Relaxed surfaces of Ti2ZnN (P63/mmc)

Miller indices refer to the conventional cell with roughly a = 3.0 Å, c = 13.2 Å. A slab's termination, or an adsorbate's site, needn't be the most stable one. Unless it was free, the lattice is the bulk crystal's, which may come from another functional.

A (0001) slab with O added as an adsorbate (N6OTi12Zn6), relaxed in RPBE with the first 15 atoms held:
25
Lattice="0 5.274 0 -4.5674 2.637 0 0 0 25.9717" pbc="T T F"
Zn -1.522 0.879 6.154
Zn -3.045 3.516 6.154
Zn 0 3.516 6.154
Ti -3.045 1.758 8.334
Ti 0 1.758 8.334
Ti -1.522 4.395 8.334
N 0 0 9.482
N -1.522 2.637 9.482
N -3.045 5.274 9.482
Ti -1.522 0.879 10.609
Ti -3.045 3.516 10.609
Ti 0 3.516 10.609
Zn -3.045 1.758 12.863
Zn 0 1.758 12.863
Zn -1.522 4.395 12.863
Ti -1.522 0.879 15.081
Ti -3.045 3.516 15.149
Ti 0 3.516 15.149
N -0.003 0.002 16.256
N -1.523 2.634 16.256
N -3.042 5.276 16.256
Ti -2.951 1.704 17.44
Ti -0.096 1.704 17.442
Ti -1.523 4.505 17.442
O -1.522 0.878 18.553

A (0001) slab with O added as an adsorbate (N6OTi12Zn6), relaxed in RPBE with the first 15 atoms held:
25
Lattice="0 5.274 0 -4.5674 2.637 0 0 0 25.9717" pbc="T T F"
Zn -1.522 0.879 6.154
Zn -3.045 3.516 6.154
Zn 0 3.516 6.154
Ti -3.045 1.758 8.334
Ti 0 1.758 8.334
Ti -1.522 4.395 8.334
N 0 0 9.482
N -1.522 2.637 9.482
N -3.045 5.274 9.482
Ti -1.522 0.879 10.609
Ti -3.045 3.516 10.609
Ti 0 3.516 10.609
Zn -3.045 1.758 12.863
Zn 0 1.758 12.863
Zn -1.522 4.395 12.863
Ti -1.562 0.902 15.144
Ti -3.005 3.539 15.144
Ti 0 3.47 15.144
N 0 0 16.093
N -1.522 2.637 16.292
N -3.045 5.274 16.292
Ti 0 1.646 17.434
Ti -3.142 1.814 17.434
Ti -1.426 4.451 17.434
O 0 0 18.574
